Relaxed structures: I4/mmm Ca4As2O(001) on R-3m Ca2AsI(0001)

5 cells of Ca4As2O(001) on 6 of Ca2AsI(0001), with [010] along [11-20]; the film is strained by +0.3% and −3.5% in the plane and +0.9% along its normal. The learned potential PET-MAD placed the film on the substrate, for up to three pairs of terminations. DFT then relaxed up to 6 Å on each side of the interface, with the rest of the substrate held and the rest of the film rigid, and the same atoms of each slab alone.

The interface (48 As, 96 Ca, 18 I and 15 O atoms), relaxed in r2SCAN+rVV10:
177
Lattice="-2.186 3.7862 0 -19.6738 -11.3587 0 0 0 60.48" pbc="T T F"
I -15.43 -6.387 7.421
I -8.872 -2.601 7.421
I -2.314 1.185 7.421
Ca -15.453 -3.876 9.434
Ca -8.895 -0.089 9.434
Ca -2.337 3.697 9.434
Ca -17.372 -7.511 9.626
Ca -10.815 -3.725 9.626
Ca -4.257 0.061 9.626
As -19.676 -8.838 10.854
As -13.118 -5.052 10.854
As -6.56 -1.265 10.854
As -17.492 -5.055 11.113
As -10.934 -1.269 11.113
As -4.376 2.517 11.113
Ca -19.732 -6.346 12.379
Ca -13.174 -2.56 12.379
Ca -6.616 1.226 12.379
Ca -15.251 -6.284 12.461
Ca -8.693 -2.498 12.461
Ca -2.135 1.288 12.461
I -17.488 -7.572 14.671
I -13.116 -7.572 14.671
I -10.93 -3.786 14.671
I -6.558 -3.786 14.671
I -4.372 0 14.671
I 0 0 14.671
Ca -19.674 -8.835 16.929
Ca -15.302 -8.835 16.929
Ca -13.116 -5.048 16.929
Ca -8.744 -5.048 16.929
Ca -6.558 -1.262 16.929
Ca -2.186 -1.262 16.929
As -17.488 -10.097 18.372
As -15.302 -6.31 18.372
As -10.93 -6.31 18.372
As -8.744 -2.524 18.372
As -4.372 -2.524 18.372
As -2.186 1.262 18.372
Ca -17.488 -7.572 19.816
Ca -13.116 -7.572 19.816
Ca -10.93 -3.786 19.816
Ca -6.558 -3.786 19.816
Ca -4.372 0 19.816
Ca 0 0 19.816
I -19.674 -8.835 22.074
I -15.302 -8.835 22.074
I -13.116 -5.048 22.074
I -8.744 -5.048 22.074
I -6.558 -1.262 22.074
I -2.186 -1.262 22.074
Ca -15.341 -6.332 24.303
Ca -10.887 -6.285 24.344
Ca -8.791 -2.55 24.292
Ca -2.222 1.242 24.303
Ca -17.429 -10.062 24.391
Ca -4.335 -2.502 24.361
As -13.102 -7.563 25.648
As -19.662 -11.351 25.666
As -6.561 -3.787 25.658
As -17.473 -7.562 25.917
As -10.936 -3.789 25.852
As -4.384 -0.006 25.878
Ca -19.758 -8.882 27.138
Ca -13.2 -5.095 27.11
Ca -6.669 -1.325 27.112
Ca -15.139 -8.739 27.317
Ca -8.649 -4.992 27.282
Ca -2.077 -1.198 27.283
I -15.117 -6.201 29.335
I -8.663 -2.476 29.275
I -2.084 1.322 29.25
Ca -13.575 -5.311 32.401
Ca -9.572 -2.999 32.395
Ca -1.722 1.533 32.42
Ca -17.435 -7.539 32.464
Ca -5.661 -0.741 32.485
As -18.314 -10.571 32.821
As -10.481 -6.048 32.784
As -14.417 -8.321 32.899
As -6.505 -3.753 32.872
As -2.617 -1.508 32.852
O -17.463 -7.555 34.945
O -13.526 -5.282 34.922
Ca -11.563 -4.149 34.941
O -9.596 -3.014 34.899
O -1.719 1.535 34.925
Ca -16.361 -9.443 35.012
Ca -19.426 -8.689 34.969
Ca -12.44 -7.179 34.98
Ca -15.492 -6.417 34.999
Ca -8.495 -4.902 34.973
Ca -4.567 -2.634 35.022
Ca -7.627 -1.876 34.981
O -5.655 -0.738 34.959
Ca -0.632 -0.362 34.984
Ca -3.689 0.397 34.979
As -18.336 -10.583 37.13
As -14.401 -8.312 37.13
As -10.466 -6.04 37.13
As -6.531 -3.768 37.13
As -2.596 -1.496 37.13
Ca -17.462 -7.555 37.66
Ca -13.527 -5.283 37.66
Ca -9.592 -3.011 37.66
Ca -5.657 -0.739 37.66
Ca -1.723 1.532 37.66
Ca -18.336 -10.583 40.086
Ca -14.402 -8.311 40.086
Ca -10.467 -6.039 40.086
Ca -6.532 -3.767 40.086
Ca -2.597 -1.496 40.086
As -17.463 -7.554 40.618
As -13.528 -5.283 40.618
As -9.593 -3.011 40.618
As -5.658 -0.739 40.618
As -1.723 1.533 40.618
O -18.336 -10.582 42.748
Ca -19.43 -8.69 42.749
O -14.402 -8.311 42.748
Ca -15.496 -6.418 42.749
O -10.467 -6.039 42.748
Ca -11.561 -4.146 42.749
O -6.532 -3.767 42.748
Ca -7.626 -1.875 42.749
O -2.597 -1.495 42.748
Ca -3.691 0.397 42.749
Ca -16.369 -9.447 42.752
Ca -12.434 -7.175 42.752
Ca -8.499 -4.904 42.752
Ca -4.564 -2.632 42.752
Ca -0.629 -0.36 42.752
As -17.461 -7.554 44.882
As -13.526 -5.283 44.882
As -9.592 -3.011 44.882
As -5.657 -0.739 44.882
As -1.722 1.532 44.882
Ca -18.336 -10.584 45.413
Ca -14.401 -8.312 45.413
Ca -10.467 -6.04 45.413
Ca -6.532 -3.768 45.413
Ca -2.597 -1.497 45.413
Ca -17.462 -7.554 47.838
Ca -13.527 -5.282 47.838
Ca -9.592 -3.01 47.838
Ca -5.658 -0.738 47.838
Ca -1.723 1.533 47.838
As -18.337 -10.583 48.37
As -14.402 -8.312 48.37
As -10.467 -6.04 48.37
As -6.533 -3.768 48.37
As -2.598 -1.496 48.37
Ca -16.369 -9.446 50.485
Ca -19.429 -8.69 50.5
O -17.463 -7.555 50.541
Ca -12.434 -7.175 50.485
Ca -15.495 -6.418 50.5
O -13.528 -5.284 50.541
Ca -8.499 -4.903 50.485
Ca -11.56 -4.147 50.5
O -9.593 -3.012 50.541
Ca -4.564 -2.631 50.485
Ca -7.625 -1.875 50.5
O -5.659 -0.74 50.541
Ca -0.63 -0.36 50.485
Ca -3.69 0.397 50.5
O -1.724 1.532 50.541
As -18.335 -10.586 52.625
As -14.401 -8.314 52.625
As -10.466 -6.043 52.625
As -6.531 -3.771 52.625
As -2.596 -1.499 52.625
Ca -17.465 -7.553 53.039
Ca -13.53 -5.281 53.039
Ca -9.596 -3.009 53.039
Ca -5.661 -0.738 53.039
Ca -1.726 1.534 53.039

The strained slab of I4/mmm Ca4As2O(001) alone (30 As, 60 Ca and 15 O atoms), relaxed in r2SCAN+rVV10:
105
Lattice="-2.186 3.7862 0 -19.6738 -11.3587 0 0 0 33.6" pbc="T T F"
Ca -17.456 -7.548 6.505
Ca -13.523 -5.275 6.504
Ca -9.589 -3.005 6.507
Ca -5.654 -0.735 6.502
Ca -1.719 1.538 6.503
As -18.331 -10.583 6.917
As -14.396 -8.31 6.919
As -10.463 -6.041 6.919
As -6.526 -3.767 6.918
As -2.594 -1.497 6.917
Ca -19.423 -8.688 9.037
O -17.457 -7.552 8.989
Ca -15.489 -6.416 9.041
O -13.522 -5.28 8.998
Ca -11.555 -4.145 9.041
O -9.587 -3.009 8.986
Ca -7.619 -1.871 9.039
O -5.652 -0.737 8.995
Ca -3.685 0.399 9.039
O -1.718 1.535 8.987
Ca -16.364 -9.445 9.065
Ca -12.431 -7.174 9.065
Ca -8.496 -4.902 9.067
Ca -4.56 -2.63 9.064
Ca -0.626 -0.359 9.065
As -18.331 -10.58 11.188
As -14.396 -8.308 11.188
As -10.461 -6.036 11.188
As -6.526 -3.764 11.188
As -2.591 -1.493 11.188
Ca -17.457 -7.551 11.719
Ca -13.522 -5.279 11.719
Ca -9.587 -3.007 11.719
Ca -5.652 -0.736 11.719
Ca -1.718 1.536 11.719
Ca -18.331 -10.579 14.144
Ca -14.397 -8.307 14.144
Ca -10.462 -6.035 14.144
Ca -6.527 -3.764 14.144
Ca -2.592 -1.492 14.144
As -17.457 -7.551 14.677
As -13.523 -5.279 14.677
As -9.588 -3.007 14.677
As -5.653 -0.735 14.677
As -1.718 1.536 14.677
O -18.331 -10.579 16.807
Ca -16.363 -9.443 16.81
Ca -19.425 -8.686 16.807
O -14.396 -8.307 16.807
Ca -12.429 -7.171 16.81
Ca -15.491 -6.414 16.807
O -10.462 -6.035 16.807
Ca -8.494 -4.9 16.81
Ca -11.556 -4.142 16.807
O -6.527 -3.763 16.807
Ca -4.559 -2.628 16.81
Ca -7.621 -1.871 16.807
O -2.592 -1.492 16.807
Ca -0.624 -0.356 16.81
Ca -3.686 0.401 16.807
As -17.456 -7.551 18.941
As -13.521 -5.279 18.941
As -9.586 -3.007 18.941
As -5.652 -0.735 18.941
As -1.717 1.536 18.941
Ca -18.331 -10.58 19.471
Ca -14.396 -8.308 19.471
Ca -10.462 -6.036 19.471
Ca -6.527 -3.765 19.471
Ca -2.592 -1.493 19.471
Ca -17.457 -7.55 21.897
Ca -13.522 -5.278 21.897
Ca -9.587 -3.006 21.897
Ca -5.653 -0.735 21.897
Ca -1.718 1.537 21.897
As -18.332 -10.579 22.429
As -14.397 -8.308 22.429
As -10.462 -6.036 22.429
As -6.528 -3.764 22.429
As -2.593 -1.492 22.429
Ca -16.364 -9.443 24.543
Ca -12.429 -7.171 24.543
Ca -8.494 -4.899 24.543
Ca -4.559 -2.627 24.543
Ca -0.625 -0.356 24.543
Ca -19.424 -8.686 24.558
O -17.458 -7.551 24.6
Ca -15.489 -6.415 24.558
O -13.523 -5.28 24.6
Ca -11.555 -4.143 24.558
O -9.588 -3.008 24.6
Ca -7.62 -1.871 24.558
O -5.654 -0.736 24.6
Ca -3.685 0.4 24.558
O -1.719 1.535 24.6
As -18.33 -10.582 26.684
As -14.396 -8.311 26.684
As -10.461 -6.039 26.684
As -6.526 -3.767 26.684
As -2.591 -1.495 26.684
Ca -17.46 -7.549 27.098
Ca -13.525 -5.277 27.098
Ca -9.591 -3.006 27.098
Ca -5.656 -0.734 27.098
Ca -1.721 1.538 27.098
